Relaxed structures: amorphous SiO2/HfO2 with an oxide layer of 75% Ce and 25% Zr

Each slab has the added oxide between SiO2 below and HfO2 above. Learned potentials melted, quenched and relaxed it. DFT then relaxed only its middle, for up to 12 steps.

A slab (Ce6Hf24O112Si24Zr2), relaxed in r2SCAN:
168
Lattice="10.5 0 0 0 10.5 0 0 0 30" pbc="T T F"
O 10.432 10.447 5.29
O 2.629 0.649 5.391
O 0.204 5.222 5.388
O 7.85 9.579 5.413
O 2.8 4.302 5.508
O 0.784 2.546 5.569
O 5.471 4.987 5.62
O 8.093 5.905 5.579
O 9.876 7.841 5.742
O 6.049 7.687 5.772
O 5.212 10.276 5.787
Si 1.084 0.961 5.872
Si 1.238 4.073 5.969
Si 9.383 9.387 5.983
O 4.524 2.376 6.103
Si 6.55 6.152 6.086
Si 9.622 6.257 6.089
Si 4.257 4.004 6.203
Si 6.425 9.243 6.171
Si 4.026 0.804 6.26
O 1.032 0.646 7.459
O 1.184 4.244 7.581
O 9.28 9.691 7.588
O 6.723 6.075 7.681
O 9.85 6.064 7.707
O 3.598 0.367 7.793
O 4.113 4.438 7.76
O 6.734 9.429 7.773
Si 8.024 10.09 8.537
Si 2.177 0.593 8.582
O 7.815 1.216 8.627
Si 0.467 5.274 8.601
O 5.628 2.714 8.907
Si 4.722 4.01 9.204
O 1.724 6.095 9.233
Si 6.332 6.493 9.154
O 1.874 9.797 9.524
O 2.193 1.844 9.579
O 5.372 7.76 9.553
Si 6.983 2.162 9.676
O 10.108 4.682 9.829
O 5.584 5.221 9.813
O 7.737 6.732 9.89
O 8.053 9.507 10.015
O 7.99 3.334 10.188
O 3.739 3.634 10.423
Si 1.981 6.533 10.778
Si 2.952 2.32 10.937
Si 1.195 9.383 10.935
O 6.517 1.363 10.995
Si 9.075 4.216 10.991
O 1.001 7.793 10.993
Si 4.895 7.768 11.112
O 3.503 6.958 11.158
O 10.266 10.079 11.195
Si 7.741 6.814 11.505
Si 8.783 9.512 11.455
O 3.83 1.156 11.64
O 1.554 5.351 11.742
O 4.702 9.206 11.85
O 8.311 5.36 11.919
O 6.192 7.18 11.98
O 8.754 7.973 11.957
O 1.917 2.744 12.064
O 10.041 3.638 12.166
O 2.123 9.795 12.173
Si 1.087 4.034 12.538
Si 3.619 10.296 12.51
O 7.984 10.403 12.523
Si 7.009 1.245 12.558
O 7.743 2.573 13.01
O 5.878 0.825 13.621
O 1.313 4.33 14.066
O 3.713 10.106 14.111
O 6.433 5.051 14.211
Ce 5.987 8.98 14.263
O 7.896 8.258 14.494
Ce 8.246 4.003 14.563
O 4.551 7.554 15.001
O 0.507 8.112 14.952
O 9.752 2.735 15.396
O 9.675 5.676 15.523
Ce 2.444 8.451 15.526
O 4.266 3.434 15.631
Zr 9.221 7.725 15.816
Ce 5.072 1.679 15.931
Ce 5.375 5.441 15.92
Zr 0.894 4.665 15.964
O 6.067 10.164 16.074
O 6.899 3.202 16.237
O 2.167 6.259 16.337
O 9.261 10.032 16.314
O 7.174 6.52 16.42
O 1.698 10.338 16.405
Hf 10.458 1.187 16.493
O 1.491 2.832 16.605
Ce 7.543 10.066 17.844
O 8.875 1.604 17.882
O 8.858 7.95 17.885
O 3.395 8.384 17.853
O 3.486 1.397 18.075
O 6.138 1.394 18.054
O 8.583 4.803 18.213
O 0.793 4.857 18.169
O 5.993 4.952 18.154
O 0.959 8.278 18.188
Hf 7.392 3.15 18.334
O 3.337 4.7 18.26
O 6.266 8.274 18.307
O 0.836 1.187 18.385
Hf 2.216 6.534 18.436
Hf 2.219 3.018 18.535
Hf 7.409 6.512 18.526
Hf 2.184 10.042 18.48
O 8.931 10.016 19.644
Hf 9.958 4.786 19.746
Hf 10.068 8.255 19.653
Hf 4.801 8.367 19.65
Hf 9.914 1.32 19.799
Hf 4.857 1.379 19.759
Hf 4.756 4.752 19.821
O 3.708 6.651 19.785
O 3.669 10.076 19.849
O 6.095 3.101 19.901
O 8.812 3.001 19.975
O 8.903 6.58 20.028
O 0.877 3.044 20.141
O 3.576 2.986 20.146
O 0.94 6.53 20.108
O 0.93 9.958 20.202
O 6.172 10.214 20.177
O 6.245 6.488 20.264
O 4.979 8.343 21.696
O 10.295 4.808 21.827
O 4.962 4.956 21.845
O 10.232 8.257 21.849
O 10.233 1.216 21.858
O 2.264 8.312 21.922
O 5.076 1.346 21.979
O 2.341 4.85 21.981
O 2.281 1.194 22.067
Hf 1.441 3.057 22.209
Hf 1.234 6.512 22.227
Hf 6.268 10.007 22.215
O 7.536 4.55 22.271
Hf 1.153 10.008 22.291
Hf 6.477 6.377 22.398
O 7.512 8.402 22.442
O 7.587 0.918 22.867
Hf 3.751 8.285 23.336
Hf 6.388 2.855 23.357
Hf 9.115 4.736 23.455
Hf 3.871 4.986 23.49
Hf 9.173 8.077 23.493
Hf 3.803 1.099 23.589
Hf 9.348 1.399 23.588
O 0.112 3.062 23.734
O 3.027 3.062 23.659
O 10.421 6.488 23.797
O 2.608 6.603 23.825
O 5.1 6.814 23.772
O 5.046 9.821 23.785
O 7.981 6.428 23.916
O 2.497 9.945 23.898
O 10.019 9.973 23.941
O 8.199 3.008 24.297
O 5.559 4.341 24.276
O 5.329 1.789 24.596

A slab (Ce6Hf24O112Si24Zr2), relaxed in r2SCAN:
168
Lattice="10.5 0 0 0 10.5 0 0 0 30" pbc="T T F"
O 8.019 7.15 5.428
O 6.321 9.27 5.534
O 5.318 6.712 5.68
O 4.869 4.063 5.821
O 8.17 0.663 5.884
Si 6.573 7.713 6.006
O 5.598 1.404 6.056
O 0.346 6.641 6.075
O 3.066 2.214 6.234
Si 6.651 0.181 6.32
O 2.818 5.676 6.327
Si 4.449 5.534 6.421
O 0.367 1.914 6.472
Si 9.285 6.987 6.467
Si 4.62 2.615 6.553
Si 9.27 1.555 6.749
O 8.524 3.012 6.653
O 1.88 10.378 6.799
Si 1.857 1.486 7.031
Si 1.638 6.504 7.077
O 9.398 8.479 7.119
O 8.886 5.684 7.349
O 2.342 7.92 7.397
O 6.735 7.722 7.626
Si 8.494 4.187 7.765
O 6.513 10.289 7.919
O 4.791 5.529 8.016
Si 1.972 9.331 8.032
O 9.37 0.597 8.072
O 4.869 2.918 8.155
Si 9.541 9.507 8.375
O 7.057 4.287 8.466
O 1.124 5.967 8.544
O 2.27 1.735 8.618
Si 6.81 8.898 8.736
O 9.59 3.572 8.793
Si 5.484 4.293 8.81
O 0.569 9.319 8.868
O 3.149 9.835 9.024
O 8.338 9.055 9.354
Si 3.035 0.825 9.777
O 5.896 8.639 10.008
Si 1.118 5.405 10.056
O 1.808 3.919 10.214
Si 9.376 3.772 10.406
O 5.44 4.54 10.418
O 4.46 0.873 10.543
O 10.09 5.226 10.619
O 2.039 1.304 11.023
O 7.872 3.65 10.965
O 1.906 6.445 10.971
O 10.193 2.574 11.125
Si 1.304 2.724 11.236
Si 6.585 4.416 11.588
O 3.47 8.417 11.657
Ce 5.156 9.595 11.717
O 7.224 5.803 12.228
Si 2.576 7.201 12.213
O 1.545 3.353 12.722
O 5.847 3.631 12.794
O 3.467 6.121 13.105
O 1.432 7.894 13.138
O 9.574 4.887 13.387
O 5.632 8.463 13.432
Si 8.232 5.803 13.531
Ce 3.521 3.821 13.593
O 0.518 1.339 14.053
O 8.421 2.555 14.303
Zr 10.276 3.234 14.334
O 8.793 7.139 14.253
O 4.761 1.979 14.617
Si 1.578 8.053 14.743
Zr 6.656 3.225 14.822
O 7.369 5.175 14.797
Ce 4.911 7.056 14.846
O 3.126 8.253 15.145
O 4.792 4.621 15.241
Si 1.058 0.471 15.258
O 2.31 3.785 15.279
O 0.667 9.357 15.262
O 2.661 0.541 15.375
O 1.01 6.685 15.378
Hf 9.696 6.239 15.819
Si 4.069 1.173 15.862
O 10.11 4.223 16.126
O 5.033 10.453 16.317
O 6.059 7.968 16.393
O 0.185 0.953 16.573
O 6.657 2.687 16.687
O 7.673 10.04 16.659
Hf 3.508 4.302 16.878
O 3.609 6.289 16.942
Si 6.182 9.493 16.926
O 3.702 2.191 17.07
O 9.711 7.717 17.124
Hf 9.572 9.816 17.292
Ce 0.066 2.688 18.322
O 2.093 3.948 18.442
O 5.797 9.237 18.529
O 0.854 9.313 18.537
O 8.701 3.703 18.648
O 4.818 3.95 18.605
Ce 3.427 7.638 18.565
O 9.006 0.936 18.657
Ce 6.916 2.431 18.724
O 1.529 6.553 18.936
O 1.71 1.343 19.001
O 5.328 6.597 19.031
O 8.63 8.945 18.986
O 5.097 1.212 19.056
O 8.626 6.364 19.074
Hf 3.441 2.359 19.291
Hf 10.331 7.615 19.315
Hf 7.01 7.632 19.441
O 3.401 9.194 20.033
O 0.079 3.846 20.267
O 6.855 3.862 20.427
Hf 8.711 4.864 20.419
Hf 1.74 5.063 20.402
Hf 5.123 5.051 20.406
Hf 1.511 10.316 20.368
Hf 5.223 10.273 20.441
Hf 8.737 10.349 20.503
O 3.396 3.794 20.732
O 7.016 1.039 20.8
O 3.42 6.344 20.795
O 6.847 9.005 20.846
O 10.426 8.986 20.825
O 3.41 1.024 20.929
O 10.393 1.04 20.918
O 10.423 6.265 20.927
O 6.93 6.286 20.965
O 1.673 5.152 22.56
O 5.168 5.154 22.563
O 8.678 5.156 22.563
O 1.668 10.403 22.555
O 5.178 10.405 22.556
O 8.673 10.406 22.555
O 1.677 2.432 22.744
O 5.171 2.433 22.749
O 8.674 2.432 22.749
O 1.674 7.678 22.753
O 5.173 7.68 22.751
O 8.671 7.681 22.751
Hf 3.423 1.314 23.034
Hf 6.923 1.315 23.037
Hf 10.425 1.313 23.036
Hf 3.423 6.561 23.046
Hf 6.922 6.564 23.043
Hf 10.422 6.562 23.046
Hf 1.675 3.896 24.142
Hf 5.172 3.897 24.144
Hf 8.676 3.897 24.142
Hf 1.673 9.147 24.14
Hf 5.174 9.149 24.14
Hf 8.673 9.152 24.14
O 3.419 5.188 24.519
O 6.923 5.191 24.514
O 10.427 5.19 24.52
O 3.421 10.438 24.502
O 6.925 10.444 24.512
O 10.422 10.442 24.511
O 3.423 2.744 24.569
O 10.427 2.747 24.562
O 6.923 2.75 24.565
O 3.425 7.998 24.571
O 6.921 8.001 24.569
O 10.421 8 24.568

A slab (Ce6Hf24O112Si24Zr2), relaxed in r2SCAN:
168
Lattice="10.5 0 0 0 10.5 0 0 0 30" pbc="T T F"
O 5.676 0.878 5.413
O 5.989 3.707 5.546
O 4.788 8.552 5.629
O 7.83 5.786 5.821
O 5.156 6.067 6.176
Si 5.198 10.013 6.232
Si 5.959 2.256 6.296
Si 6.423 5.077 6.322
O -0.001 6.681 6.268
O 2.629 6.923 6.308
Si 4.192 7.309 6.535
O 2.158 2.069 6.69
O 1.403 4.589 6.685
Si 8.938 6.659 6.676
O 8.448 8.192 6.669
O 8.978 0.225 6.904
O 7.445 2.252 6.919
O 3.774 10.405 6.902
Si 1.363 6.176 7.008
O 10.113 2.678 7.211
O 6.44 9.789 7.254
O 4.737 2.256 7.396
Si 1.163 3.161 7.372
Si 3.377 1.341 7.486
Si 8.837 1.728 7.516
Si 8.029 9.513 7.462
O 6.666 4.734 7.916
O 4.245 7.67 8.133
O 8.926 6.031 8.186
O 1.363 6.406 8.636
O 6.693 7.176 8.757
O 1.645 3.34 8.927
Si 7.486 5.762 8.87
O 2.813 1.052 8.983
O 8.643 1.626 9.124
O 8.263 9.516 9.072
Si 5.213 7.354 9.373
O 0.18 0.122 9.499
Si 9.093 0.227 9.801
Si 1.75 0.19 9.9
O 2.034 9.027 9.938
Si 1.488 7.419 9.982
O 4.811 5.935 10.067
O 7.622 5.1 10.31
Si 1.905 3.022 10.515
O 5.264 8.526 10.459
O 3.252 3.9 10.847
O 0.061 7.432 10.792
O 2.483 6.571 10.924
O 1.814 1.427 11.03
Si 3.647 5.46 11.101
O 8.695 0.328 11.346
O 5.847 0.417 11.412
O 0.756 3.751 11.376
Si 5.484 9.349 11.825
Si 7.835 5.153 11.892
Si 7.307 0.372 12.184
O 8.423 6.637 12.248
Si 10.008 7.099 12.291
O 8.903 4.048 12.371
O 4.129 5.633 12.63
O 7.024 9.24 12.558
Si 0.001 4.181 12.716
O 6.534 4.71 12.704
O 4.352 8.969 12.866
O 0.287 5.794 12.954
O 7.438 1.445 13.343
O 10.143 8.306 13.344
Si 5.323 5.219 13.641
O 0.099 3.236 13.995
O 5.841 6.536 14.441
O 4.745 4.007 14.573
Ce 8.68 2.468 14.793
Ce 7.965 8.48 14.826
Ce 4.294 8.104 14.889
O 2.649 6.438 14.953
O 2.433 9.255 15.124
O 6.139 9.493 15.109
O 8.955 0.25 15.306
Ce 0.8 7.619 15.273
O 9.242 7.061 15.537
O 4.793 1.421 15.835
Si 5.215 3.006 15.812
O 6.824 3.125 15.903
O 1.396 4.014 16.443
Ce 2.656 0.262 16.697
Zr 2.859 5.321 16.666
O 0.891 1.326 16.826
O 9.345 2.612 16.901
O 0.476 9.254 16.899
O 4.394 9.414 16.907
Hf 6.166 -0.001 16.962
O 4.318 3.67 17.037
O 4.257 6.864 17.033
O 7.732 8.964 17.054
Hf 9.576 0.318 17.187
O 1.432 6.737 17.271
O 7.686 1.053 17.757
Hf 0.765 3.086 18.029
O 5.189 1.251 18.508
Hf 4.399 8.107 18.569
Hf 8.089 2.841 18.742
O 2.671 9.613 18.727
O 9.64 4.223 18.796
O 2.51 4.397 18.761
O 9.401 6.976 18.783
O 2.402 1.821 18.912
Ce 0.805 8.131 18.865
O 6.067 9.457 18.868
O 6.265 3.847 18.988
O 9.386 9.574 18.952
O 9.993 1.639 19.131
Zr 4.236 3.012 19.093
O 5.972 6.917 19.145
Hf 7.765 8.15 19.18
O 3.053 7.126 19.621
Hf 5.915 0.417 20.348
O 7.656 1.547 20.336
Hf 2.717 0.335 20.378
Hf 6.303 5.358 20.4
Hf 9.574 5.553 20.358
Hf 9.365 0.336 20.489
Hf 2.374 5.479 20.478
O 0.734 6.75 20.592
O 7.863 6.711 20.696
O 4.306 1.702 20.768
O 4.328 4.52 20.754
O 4.302 9.575 20.841
O 0.838 9.962 20.802
O 0.788 4.231 20.927
O 7.947 4.198 20.861
O 7.744 9.492 20.87
O 2.567 0.21 22.535
O 6.067 0.214 22.536
O 9.559 0.215 22.537
O 2.568 5.46 22.535
O 6.066 5.463 22.534
O 9.559 5.464 22.535
O 2.572 2.934 22.727
O 6.072 2.937 22.732
O 9.571 2.939 22.732
O 2.572 8.185 22.728
O 6.072 8.188 22.733
O 9.57 8.189 22.732
Hf 0.821 4.051 23.019
Hf 4.321 4.052 23.019
Hf 7.82 4.054 23.022
Hf 0.822 9.301 23.02
Hf 4.323 9.302 23.02
Hf 7.82 9.305 23.024
Hf 2.572 1.465 24.119
Hf 6.071 1.466 24.122
Hf 9.57 1.468 24.121
Hf 2.572 6.714 24.117
Hf 6.072 6.715 24.121
Hf 9.57 6.718 24.12
O 0.818 0.172 24.489
O 4.322 0.172 24.492
O 7.817 0.175 24.496
O 0.824 2.613 24.545
O 4.319 2.614 24.546
O 7.822 2.617 24.547
O 0.818 5.422 24.487
O 4.321 5.421 24.491
O 7.816 5.424 24.494
O 0.824 7.863 24.545
O 4.321 7.863 24.546
O 7.823 7.866 24.548

A slab (Ce6Hf24O112Si24Zr2), relaxed in r2SCAN:
168
Lattice="10.5 0 0 0 10.5 0 0 0 29" pbc="T T F"
O 1.223 1.496 5.082
O 0.797 4.043 5.075
O 8.543 4.627 5.051
O 10.306 6.548 5.073
O 5.775 4.204 5.311
O 3.434 2.932 5.366
O 0.224 9.252 5.41
Si 10.056 5 5.555
Si 1.808 2.898 5.691
Si 1.114 0.074 5.863
Si 7.151 4.893 5.875
O 6.842 6.506 5.907
O 2.092 7.518 5.903
O 2.669 10.062 5.916
Si 0.482 7.724 5.955
O 4.549 8.046 6.213
Si 4.738 3.371 6.269
Si 3.081 8.616 6.551
Si 5.918 7.465 6.844
O 5.706 2.26 7.039
O 0.391 0.531 7.231
O 10.038 4.964 7.186
O 1.788 3.089 7.328
O 7.397 4.171 7.321
O 6.677 8.809 7.325
O 8.363 1.619 7.416
O 4.088 4.281 7.465
O 0.072 7.45 7.53
Si 7.131 2.637 7.806
Si 9.507 0.617 8.039
O 5.611 6.534 8.136
O 2.691 8.867 8.116
O 8.942 9.605 8.143
Si 2.647 4.184 8.2
O 1.87 5.605 8.19
Si 0.286 5.98 8.211
Si 7.537 9.067 8.671
O 6.86 2.471 9.383
Si 6.529 6.418 9.527
O 9.765 1.09 9.554
O 2.794 3.446 9.601
O 7.477 7.751 9.573
O 6.946 10.301 9.568
O 10.181 6.027 9.682
Si 2.587 9.276 9.684
O 7.654 5.276 9.87
O 3.746 10.377 9.965
O 1.216 10.045 10.207
Si 6.833 1.2 10.376
Si 9.045 5.493 10.716
O 2.748 8.014 10.671
Si 0.133 0.57 10.813
O 5.499 6.358 10.759
Si 3.057 3.337 11.176
O 5.542 1.158 11.31
O 9.632 4.097 11.285
Si 4.077 0.527 11.42
O 7.972 1.447 11.492
O 0.571 1.924 11.537
O 4.478 4.013 11.466
O 3.13 1.812 11.705
O 1.822 4.132 11.87
Si 5.103 5.386 12
O 8.862 6.531 11.952
Si 0.363 3.426 12.085
O 9.822 10.313 12.068
O 3.996 9.914 12.585
Si 8.446 0.53 12.711
Ce 2.879 7.957 12.807
O 4.02 6.184 12.872
O 6.353 4.986 12.953
O 0.731 7.926 13.042
O 7.607 9.652 12.997
Ce 9.309 7.985 13.421
O 0.103 3.447 13.659
O 8.478 1.414 14.058
O 7.444 7.325 14.627
O 4.242 8.232 14.639
Ce 6.081 9.334 14.671
Zr 6.703 5.485 14.805
O 5.487 0.821 15.341
O 2.135 6.928 15.397
O 2.34 1.867 15.461
Hf 0.805 3.183 15.451
O 7.888 4.168 15.714
O 10.297 7.987 15.837
O 7.986 10.003 15.825
O 10.285 5.36 15.883
O 5.095 5.672 15.895
Ce 7.636 1.839 16.042
Si 0.732 6.665 16.19
Hf 3.915 7.205 16.339
Hf 4.062 1.813 16.387
O 2.037 4.341 16.402
O 9.852 2.62 16.7
O 5.737 3.026 16.684
O 5.605 8.474 16.722
Ce 9.038 8.998 17.424
Zr 8.923 4.732 17.467
O 1.258 6.612 17.776
O 0.356 0.267 17.912
O 3.873 0.53 17.954
O 6.831 0.591 17.971
O 3.621 3.108 18.019
O 6.988 5.485 18.041
O 9.143 6.736 18.002
O 3.807 5.761 18.122
O 3.41 8.44 18.052
Hf 5.351 4.354 18.251
Hf 2.062 4.498 18.342
Hf 5.49 9.519 18.449
O 8.15 2.981 18.639
O 0.041 4.406 18.686
O 7.395 8.624 18.818
Hf 1.718 9.465 18.772
O 10.357 8.634 19.145
Ce 10.413 1.936 19.256
O 1.874 2.822 19.617
Hf 0.147 6.691 19.614
Hf 7.122 6.795 19.65
Hf 7.074 1.635 19.672
Hf 3.664 1.754 19.676
O 5.443 2.912 19.693
Hf 3.61 7.034 19.767
O 5.311 8.084 19.849
O 2.095 0.331 20.117
O 5.345 0.363 20.149
O 8.851 0.683 20.11
O 1.978 5.587 20.147
O 5.421 5.582 20.123
O 1.949 8.074 20.165
O 8.848 5.858 20.271
O 0.142 1.583 21.817
O 3.648 1.579 21.811
O 7.153 1.58 21.812
O 0.151 6.835 21.825
O 3.657 6.834 21.817
O 7.152 6.833 21.82
O 0.149 4.309 22.015
O 3.652 4.306 22.002
O 7.151 4.305 22.011
O 0.147 9.555 22.017
O 3.648 9.554 22.011
O 7.151 9.552 22.013
Hf 1.898 0.172 22.3
Hf 5.4 0.168 22.294
Hf 8.898 0.172 22.301
Hf 1.902 5.425 22.301
Hf 5.402 5.423 22.299
Hf 8.899 5.424 22.307
Hf 0.148 2.836 23.401
Hf 3.65 2.837 23.393
Hf 7.149 2.832 23.398
Hf 0.149 8.088 23.411
Hf 3.651 8.085 23.404
Hf 7.149 8.085 23.407
O 1.897 1.544 23.768
O 5.401 1.54 23.763
O 8.895 1.541 23.774
O 1.903 3.985 23.823
O 5.397 3.982 23.824
O 8.897 3.983 23.831
O 1.908 6.793 23.776
O 5.401 6.79 23.777
O 8.899 6.792 23.783
O 1.899 9.236 23.831
O 5.399 9.234 23.827
O 8.897 9.236 23.835

A slab (Ce6Hf24O112Si24Zr2), relaxed in r2SCAN:
168
Lattice="10.5 0 0 0 10.5 0 0 0 29" pbc="T T F"
O 5.078 5.465 5.106
O 4.267 8.167 5.052
O 4.216 2.88 5.181
O 3.462 0.288 5.295
O 9.48 2.924 5.492
O 6.843 3.628 5.545
O 1.594 2.156 5.575
Si 5.203 6.975 5.731
O 1.657 8.867 5.691
Si 5.261 3.991 5.806
O 6.788 7.422 5.834
Si 3.259 9.254 5.803
O 10.28 0.239 5.928
Si 3.172 1.799 5.852
O 8.656 5.58 6.015
Si 0.085 1.847 6.124
Si 8.335 3.964 6.119
O 9.494 8.159 6.064
Si 0.212 9.227 6.415
Si 8.275 7.118 6.496
O 4.516 6.729 7.171
O 4.916 3.97 7.418
O 3.715 9.208 7.373
O 3.427 1.845 7.463
O 0.013 2.103 7.725
O 8.313 3.641 7.7
O 0.502 9.185 8.033
O 8.092 7.309 8.116
Si 3.869 7.798 8.171
Si 4.4 2.756 8.391
Si 9.313 2.744 8.593
O 2.362 7.375 8.599
O 5.733 1.923 8.786
O 8.32 1.457 8.95
Si 1.089 8.187 9.17
O 4.857 8.051 9.4
O 10.375 7.168 9.509
Si 8.766 7.072 9.594
Si 6.982 1.891 9.726
O 3.707 3.374 9.715
O 9.949 3.02 10.066
O 8.399 5.643 10.244
O 7.078 3.381 10.324
O 5.813 5.779 10.371
O 1.594 9.002 10.482
Si 5.014 7.141 10.718
O 8.245 8.193 10.694
O 6.724 0.787 10.861
Si 7.095 4.888 10.863
O 1.994 2.062 11.158
Si 2.973 3.358 11.175
O 3.541 6.806 11.22
O 2.039 4.696 11.472
Ce 0.064 1.596 11.72
O 5.808 8.113 11.75
Si 7.379 8.389 12.041
Si 1.489 8.803 12.123
Si 2.452 6.105 12.179
O 1.151 7.145 12.28
Si 7.22 0.885 12.39
O 3.919 3.279 12.478
O 7.042 4.785 12.481
O 0.411 9.928 12.544
O 8.486 1.849 12.627
O 7.477 9.836 12.759
O 2.849 8.895 13.047
O 6.037 1.502 13.287
O 7.774 7.432 13.298
O 3.144 5.906 13.629
O 0.597 2.293 13.805
Ce 4.471 10.289 13.866
O 2.929 1.041 14.147
Ce 7.178 3.519 14.114
O 9.259 4.204 14.434
Ce 3.173 3.399 14.548
O 5.306 8.059 14.531
Ce 9.91 6.673 14.727
Si 6.829 7.517 14.716
Si 0.051 3.371 14.929
O 1.248 4.471 15.023
O 6.844 5.94 15.113
O 1.242 7.287 15.095
Zr 3.188 7.435 15.084
O 5.304 3.792 15.235
O 5.511 0.29 15.575
O 7.791 8.389 15.669
Ce 1.196 0.58 15.798
O 10.247 9.544 15.877
O 7.545 2.053 16.102
O 2.989 9.278 16.053
O 10.278 2.402 16.208
O 2.84 2.301 16.362
O 9.336 6.08 16.445
O 3.908 6.188 16.491
Si 6.332 1.113 16.663
Zr 5.744 5.224 16.709
Hf 8.755 9.355 17.214
O 7.046 0.042 17.708
O 5.43 1.92 17.708
O 6.668 6.758 17.818
O 7.197 4.21 17.896
O 1.755 0.506 17.956
O 9.581 0.561 17.989
Hf 8.766 2.451 18.04
O 4.533 4.234 18.082
O 9.747 4.155 18.115
O 1.769 7.496 18.149
Hf 2.959 9.243 18.212
O 2.112 4.133 18.302
O 9.259 7.821 18.316
Hf 3.366 2.33 18.421
Hf 8.601 5.845 18.373
Hf 3.21 5.913 18.619
O 4.316 7.869 18.682
O 4.159 0.177 18.918
Hf 5.963 0.672 19.581
Hf 0.5 0.557 19.669
O 10.006 2.336 19.727
Hf 5.92 4.005 19.663
Hf 0.654 4.09 19.657
Hf 5.996 7.425 19.651
Hf 0.441 7.722 19.727
O 7.345 2.288 19.794
O 10.018 5.883 19.84
O 2.032 2.241 20.049
O 4.734 2.445 20.039
O 4.758 5.757 19.974
O 6.766 9.295 20.035
O 7.338 5.79 20.105
O 2.004 9.319 20.05
O 9.976 9.433 20.076
O 1.991 5.857 20.189
O 0.876 0.573 21.762
O 6.126 0.57 21.762
O 0.876 4.071 21.763
O 6.123 4.072 21.764
O 0.876 7.572 21.761
O 6.126 7.568 21.761
O 3.403 0.573 21.963
O 8.656 0.569 21.961
O 3.403 4.075 21.962
O 8.653 4.067 21.963
O 3.404 7.573 21.96
O 8.654 7.57 21.959
Hf 2.293 2.323 22.246
Hf 7.543 2.318 22.247
Hf 2.292 5.824 22.247
Hf 7.543 5.819 22.246
Hf 2.293 9.321 22.247
Hf 7.544 9.32 22.246
Hf 4.878 0.571 23.349
Hf 10.132 0.568 23.349
Hf 10.129 4.067 23.349
Hf 4.881 7.571 23.348
Hf 10.128 7.568 23.348
Hf 4.878 4.072 23.35
O 0.927 2.32 23.72
O 6.174 2.32 23.718
O 0.927 5.822 23.72
O 6.178 5.823 23.721
O 0.927 9.32 23.72
O 6.176 9.323 23.718
O 3.733 2.324 23.775
O 8.986 2.317 23.774
O 3.736 5.824 23.773
O 8.986 5.818 23.771
O 3.735 9.321 23.773
O 8.986 9.318 23.773
